Relaxed structures: amorphous Si59B24Al17 oxide

A learned potential made each cell by melting and quenching, and DFT then relaxed it at 0 K.

A cell of the glass, with its volume free (Al6B8O63Si21), relaxed in r2SCAN+rVV10:
98
Lattice="11.212 0 0 0 11.212 0 0 0 11.212" pbc="T T T"
O 5.318 10.007 0.061
O 9.879 6.574 0.459
O 9.362 4.013 0.58
O 7.157 5.377 0.578
Al 4.4 6.248 0.627
Si 10.511 5.119 0.829
O 0.8 8.507 0.818
O 2.831 6.841 1.013
Si 7.212 6.931 0.973
Si 11.068 9.785 1.21
O 4.591 4.665 1.331
O 5.707 7.522 1.253
Al 5.706 9.438 1.622
Si 1.844 7.781 1.796
O 0.799 10.895 1.855
O 3.659 0.628 2.131
O 6.005 0.224 2.202
B 4.87 1.171 2.209
O 5.201 2.492 2.257
B 5.056 3.877 2.289
O 8.036 7.197 2.344
O 9.914 9.234 2.264
O 10.952 5.042 2.377
O 2.741 9.009 2.515
O 7.412 9.672 2.597
Al 2.334 10.858 2.682
O 0.97 7.22 3.033
Si 8.655 8.536 2.988
B 7.016 10.992 3.009
B 3.896 8.479 3.233
O 4.939 9.294 3.18
O 5.464 4.459 3.516
Si 0.448 5.815 3.609
O 3.841 7.214 3.664
O 7.554 0.4 4.04
O 1.741 4.975 4.09
Al 4.969 6.092 4.343
O 2.154 10.886 4.366
O 8.913 8.06 4.517
O 10.661 6.126 4.856
O 4.121 2.094 5.136
Al 5.073 3.534 5.055
B 2.463 4.862 5.233
O 3.86 4.933 5.216
O 6.26 6.657 5.26
Si 7.942 0.221 5.614
Si 9.766 7.221 5.643
O 9.198 10.455 5.752
Si 1.965 10.942 5.928
O 6.508 3.591 5.954
O 8.343 1.681 6.102
B 3.413 2.013 6.297
O 1.858 4.619 6.416
O 0.433 10.766 6.366
O 6.673 10.822 6.391
O 10.606 8.324 6.461
O 2.421 1.145 6.561
O 2.81 9.792 6.682
Si 10.354 9.926 6.738
O 8.86 6.321 6.795
Al 6.968 6.908 6.786
Si 7.559 2.85 6.889
O 7.597 8.479 7.237
O 3.68 2.951 7.293
O 8.762 3.816 7.367
O 5.119 8.892 7.369
Si 6.555 9.649 7.525
Si 2.829 4.263 7.699
O 3.84 5.479 7.942
Si 3.693 9.389 7.953
Si 9.21 5.173 8.056
O 6.412 5.907 8.061
O 6.83 2.168 8.16
O 9.979 10.161 8.304
O 10.777 5.25 8.375
O 3.02 8.133 8.701
Si 5.14 5.447 8.919
O 1.843 4.122 8.962
O 6.603 10.356 8.988
O 3.994 10.587 9.014
B 1.753 7.98 9.145
O 0.951 9.096 9.219
O 5.25 3.877 9.408
Si 0.791 5.245 9.454
O 8.518 5.223 9.546
O 1.337 6.741 9.486
Si 6.154 2.558 9.571
Si 10.602 9.366 9.567
O 9.887 7.913 9.691
Si 5.34 10.847 9.91
O 5.433 1.245 10.177
O 4.876 6.334 10.209
O 7.344 2.986 10.599
B 9.251 7.399 10.765
Si 8.076 4.373 10.885
O 0.467 4.821 10.98
O 7.955 7.791 11.022
O 10.394 10.162 10.98

A cell of the glass, with its volume free (Al6B10O66Si21), relaxed in r2SCAN+rVV10:
103
Lattice="11.4196 0 0 0 11.4196 0 0 0 11.4196" pbc="T T T"
O 4.191 1.75 0.216
Si 6.235 8.153 0.156
Al 5.802 2.315 0.301
O 5.939 4.038 0.466
Si 3.36 0.454 0.551
O 0.605 10.351 0.88
B 1.112 9.076 0.965
B 2.026 5.042 1.074
O 2.066 1.041 1.378
O 3.274 5.447 1.352
O 6.798 1.526 1.477
O 4.16 10.793 1.47
O 8.412 10.782 1.465
O 5.754 8.642 1.617
Si 0.837 0.156 1.907
O 10.903 0.997 2.006
O 1.126 8.408 2.152
Si 7.503 0.394 2.345
O 1.272 5 2.356
Si 5.129 9.918 2.424
O 10.186 3.348 2.862
Al 11.039 4.817 2.967
O 9.884 6.134 2.991
O 6.322 10.872 2.997
Al 3.02 5.45 3.07
Si 10.088 1.784 3.162
O 8.609 1.129 3.341
O 1.305 10.844 3.285
Si 0.861 9.281 3.53
O 4.204 9.273 3.582
O 3.515 3.856 3.719
O 10.748 9.335 3.917
B 3.369 2.677 4.083
O 3.494 6.716 4.076
B 9.769 6.097 4.322
O 3.194 1.487 4.484
O 11.034 1.586 4.506
Si 3.405 8.244 4.556
O 1.829 8.644 4.638
O 11.002 5.371 4.829
O 8.768 6.425 5.125
O 8.235 9.784 5.14
Al 9.894 9.621 5.354
B 11.374 0.709 5.452
B 7.083 9.334 5.625
O 6.03 10.213 5.714
O 1.185 0.482 5.941
Si 2.729 0.955 6.05
O 3.975 8.538 6.042
O 10.307 11.347 6.032
O 6.89 8.026 6.054
O 1.81 4.817 6.239
Si 0.235 5.069 6.349
Si 7.729 6.68 6.371
O 3.662 11.144 6.391
O 10.447 8.537 6.531
Si 4.697 9.904 6.546
O 6.764 5.439 6.594
O 11.019 3.636 6.794
O 2.879 2.236 6.949
O 6.201 2.529 6.883
O 8.15 1.081 7.246
B 7.384 2.2 7.404
Al 2.653 3.857 7.447
O 11.237 6.216 7.384
Si 9.639 0.494 7.482
Al 6.171 4.17 7.579
O 4.298 4.576 7.688
O 8.687 6.887 7.677
Si 10.217 7.452 7.664
O 10.635 1.662 7.947
B 10.68 3.043 7.962
O 5.154 9.703 8.087
O 7.853 3.329 8.202
O 9.641 10.611 8.391
O 4.689 7.129 8.479
Si 4.455 5.635 8.946
O 1.842 3.977 9.002
O 2.897 8.951 9.049
O 10.262 3.762 9.052
O 10.502 8.152 9.096
Si 4.473 8.627 9.066
O 5.933 4.988 9.369
Si 10.549 9.735 9.431
O 0.652 10.264 9.372
Si 8.783 3.414 9.606
O 6.504 1.946 10.147
B 2.186 4.667 10.101
O 3.317 5.493 10.051
Si 2.002 9.762 10.113
O 8.846 1.904 10.212
B 7.626 1.218 10.284
O 7.615 11.288 10.44
O 8.186 4.596 10.525
O 5.1 8.666 10.541
O 2.83 11.03 10.677
Si 6.658 5.045 10.916
O 9.907 9.979 10.875
O 1.676 8.601 11.245
O 7.653 8.817 11.228
O 1.489 4.642 11.311
O 6.466 6.559 11.414
Si 8.404 10.232 11.378
